Relaxed crystal structures

Gd5Lu3O12 (R-3), relaxed in r2SCAN:
{"group": "R-3", "cell": {"a": 15, "c": 9.256}, "sites": [["Gd", "3a", 0, 0, 0], ["Gd", "9e", 0.5, 0, 0], ["Gd", "18f", 0.8957, 0.0759, 0.3515], ["Lu", "18f", 0.7716, 0.7613, 0.9788], ["O", "18f", 0.1932, 0.3449, 0.5807], ["O", "18f", 0.7259, 1.0027, 0.2526], ["O", "18f", 0.2385, 0.7351, 0.2754], ["O", "18f", 0.8407, 0.9265, 0.8892]]}

Gd5Sc3O12 (R-3), relaxed in r2SCAN:
{"group": "R-3", "cell": {"a": 14.686, "c": 9.144}, "sites": [["Gd", "3a", 0, 0, 0], ["Gd", "9e", 0.5, 0, 0], ["Gd", "18f", 0.8952, 0.0793, 0.3482], ["Sc", "18f", 0.7724, 0.763, 0.9807], ["O", "18f", 0.1959, 0.3515, 0.5817], ["O", "18f", 0.7228, 0.0066, 0.2446], ["O", "18f", 0.2406, 0.7367, 0.2758], ["O", "18f", 0.8377, 0.9256, 0.8927]]}

Gd4LuSc3O12 (P-1), relaxed in r2SCAN:
{"group": "P-1", "cell": {"a": 8.952, "b": 8.97, "c": 8.973, "alpha": 109.21, "beta": 109.23, "gamma": 109.13}, "sites": [["Gd", "1a", 0, 0, 0], ["Lu", "1g", 0, 0.5, 0.5], ["Lu", "1f", 0.5, 0, 0.5], ["Gd", "1e", 0.5, 0.5, 0], ["Gd", "2i", 0.2715, 0.2445, 0.5328], ["Gd", "2i", 0.5358, 0.2684, 0.2448], ["Gd", "2i", 0.2434, 0.5358, 0.2725], ["Sc", "2i", 0.2161, 0.7523, 0.9697], ["Sc", "2i", 0.9674, 0.215, 0.7494], ["Sc", "2i", 0.7527, 0.9718, 0.2188], ["O", "2i", 0.2206, 0.7715, 0.7299], ["O", "2i", 0.7309, 0.2235, 0.7726], ["O", "2i", 0.7781, 0.7389, 0.2318], ["O", "2i", 0.2486, 0.9712, 0.5319], ["O", "2i", 0.5301, 0.2388, 0.9696], ["O", "2i", 0.9705, 0.5331, 0.2474], ["O", "2i", 0.54, 0.5176, 0.7706], ["O", "2i", 0.7775, 0.539, 0.515], ["O", "2i", 0.5144, 0.7782, 0.5404], ["O", "2i", 0.968, 0.7285, 0.9809], ["O", "2i", 0.9792, 0.9677, 0.7296], ["O", "2i", 0.7301, 0.9818, 0.9691]]}

Gd13Sc3O24 (R-3), relaxed in r2SCAN:
{"group": "R-3", "cell": {"a": 14.986, "c": 18.495}, "sites": [["Gd", "3a", 0, 0, 0], ["Gd", "3b", 0, 0, 0.5], ["Gd", "9e", 0.5, 0, 0], ["Gd", "9d", 0.5, 0, 0.5], ["Gd", "18f", 0.1031, 0.9261, 0.1743], ["Gd", "18f", 0.1053, 0.9218, 0.6766], ["Gd", "18f", 0.2338, 0.2417, 0.4895], ["Sc", "18f", 0.2247, 0.2355, 0.9899], ["O", "18f", 0.1606, 0.0729, 0.9465], ["O", "18f", 0.1587, 0.0727, 0.4434], ["O", "18f", 0.8001, 0.6491, 0.2911], ["O", "18f", 0.813, 0.6614, 0.7895], ["O", "18f", 0.2706, 1.0005, 0.1206], ["O", "18f", 0.2764, 0.9933, 0.6317], ["O", "18f", 0.7622, 0.265, 0.1374], ["O", "18f", 0.7606, 0.2647, 0.6382]]}

Gd4Hf3O12 (R3), relaxed in r2SCAN:
{"group": "R3", "cell": {"a": 9.878, "c": 8.957}, "sites": [["Gd", "3a", 0, 0, 0], ["Gd", "9b", 0.124, 0.4134, 0.0318], ["Hf", "9b", 0.876, 0.5917, 1.0029], ["O", "9b", 0.2262, 0.0493, 0.1143], ["O", "9b", 0.7777, 0.9717, 0.9023], ["O", "9b", 0.1731, 0.4739, 0.3018], ["O", "9b", 0.8617, 0.5648, 0.7512]]}

Gd10Lu3Sc3O24 (R-3), relaxed in r2SCAN:
{"group": "R-3", "cell": {"a": 14.898, "c": 18.293}, "sites": [["Gd", "3a", 0, 0, 0], ["Gd", "3b", 0, 0, 0.5], ["Gd", "9e", 0.5, 0, 0], ["Gd", "9d", 0.5, 0, 0.5], ["Gd", "18f", 0.1032, 0.9273, 0.1756], ["Lu", "18f", 0.1047, 0.924, 0.6765], ["Gd", "18f", 0.2334, 0.2409, 0.4895], ["Sc", "18f", 0.2279, 0.2376, 0.9906], ["O", "18f", 0.1614, 0.071, 0.9461], ["O", "18f", 0.1585, 0.0724, 0.4413], ["O", "18f", 0.801, 0.6563, 0.2928], ["O", "18f", 0.8137, 0.6622, 0.7898], ["O", "18f", 0.2706, 0.0012, 0.1206], ["O", "18f", 0.2718, 0.9925, 0.6333], ["O", "18f", 0.7636, 0.2659, 0.1343], ["O", "18f", 0.7594, 0.2674, 0.6407]]}

Gd10Lu3Sc3O24 (P-1), relaxed in r2SCAN:
{"group": "P-1", "cell": {"a": 13.307, "b": 6.615, "c": 6.652, "alpha": 91.83, "beta": 91.73, "gamma": 91.79}, "sites": [["Lu", "1a", 0, 0, 0], ["Sc", "1d", 0.5, 0, 0], ["Sc", "2i", 0.2475, 0.5008, 0.5004], ["Gd", "2i", 0.1246, 0.4386, 0.9391], ["Gd", "2i", 0.6238, 0.4314, 0.9388], ["Gd", "2i", 0.4697, 0.2478, 0.4331], ["Lu", "2i", 0.9716, 0.2499, 0.4357], ["Gd", "2i", 0.2166, 0.9427, 0.2549], ["Gd", "2i", 0.7163, 0.9404, 0.244], ["O", "2i", 0.2153, 0.5883, 0.197], ["O", "2i", 0.7166, 0.5803, 0.1974], ["O", "2i", 0.0955, 0.431, 0.5765], ["O", "2i", 0.5995, 0.4292, 0.5832], ["O", "2i", 0.2924, 0.1977, 0.4358], ["O", "2i", 0.7977, 0.1969, 0.4247], ["O", "2i", 0.1568, 0.0986, 0.9707], ["O", "2i", 0.651, 0.0895, 0.958], ["O", "2i", 0.4812, 0.3039, 0.0917], ["O", "2i", 0.9844, 0.3123, 0.1084], ["O", "2i", 0.0449, 0.9615, 0.3163], ["O", "2i", 0.546, 0.9624, 0.3027]]}

Gd10Lu3Sc3O24 (R3), relaxed in r2SCAN:
{"group": "R3", "cell": {"a": 14.905, "c": 9.123}, "sites": [["Gd", "3a", 0, 0, 0], ["Sc", "9b", 0.497, -0.0008, -0.0014], ["Gd", "9b", 0.8934, 0.0745, 0.3568], ["Gd", "9b", 0.1082, 0.9269, 0.6417], ["Lu", "9b", 0.7692, 0.7589, 0.973], ["Gd", "9b", 0.2301, 0.2401, 0.0227], ["O", "9b", 0.1898, 0.3445, 0.564], ["O", "9b", 0.8039, 0.656, 0.43], ["O", "9b", 0.7223, 0.9898, 0.2678], ["O", "9b", 0.2773, 0.0042, 0.7342], ["O", "9b", 0.2311, 0.736, 0.2792], ["O", "9b", 0.7678, 0.2651, 0.7201], ["O", "9b", 0.8403, 0.9226, 0.8861], ["O", "9b", 0.1622, 0.0724, 0.1116]]}
